Relaxed crystal structures

La5Si3 (P63/mcm), relaxed in r2SCAN+rVV10:
{"group": "P6_3/mcm", "cell": {"a": 9.027, "c": 6.748}, "sites": [["La", "4d", "1/3", "2/3", 0], ["La", "6g", 0.2608, 0, 0.25], ["Si", "6g", 0.6147, 0, 0.25]]}

Ce5Si3 (P63/mcm), relaxed in r2SCAN+rVV10:
{"group": "P6_3/mcm", "cell": {"a": 8.922, "c": 6.233}, "sites": [["Ce", "4d", "1/3", "2/3", 0], ["Ce", "6g", 0.2752, 0, 0.25], ["Si", "6g", 0.6263, 0, 0.25]]}

La5Pb3 (P63/mcm), relaxed in r2SCAN+rVV10:
{"group": "P6_3/mcm", "cell": {"a": 9.676, "c": 6.894}, "sites": [["La", "4d", "1/3", "2/3", 0], ["La", "6g", 0.26, 0, 0.25], ["Pb", "6g", 0.617, 0, 0.25]]}

La5Pb3 (P63/mcm), relaxed in LDA:
{"group": "P6_3/mcm", "cell": {"a": 9.459, "c": 6.731}, "sites": [["La", "4d", "1/3", "2/3", 0], ["La", "6g", 0.2457, 0, 0.25], ["Pb", "6g", 0.6096, 0, 0.25]]}

La5Si3 (P63/mcm), relaxed in LDA:
{"group": "P6_3/mcm", "cell": {"a": 8.837, "c": 6.541}, "sites": [["La", "4d", "1/3", "2/3", 0], ["La", "6g", 0.2588, 0, 0.25], ["Si", "6g", 0.6126, 0, 0.25]]}
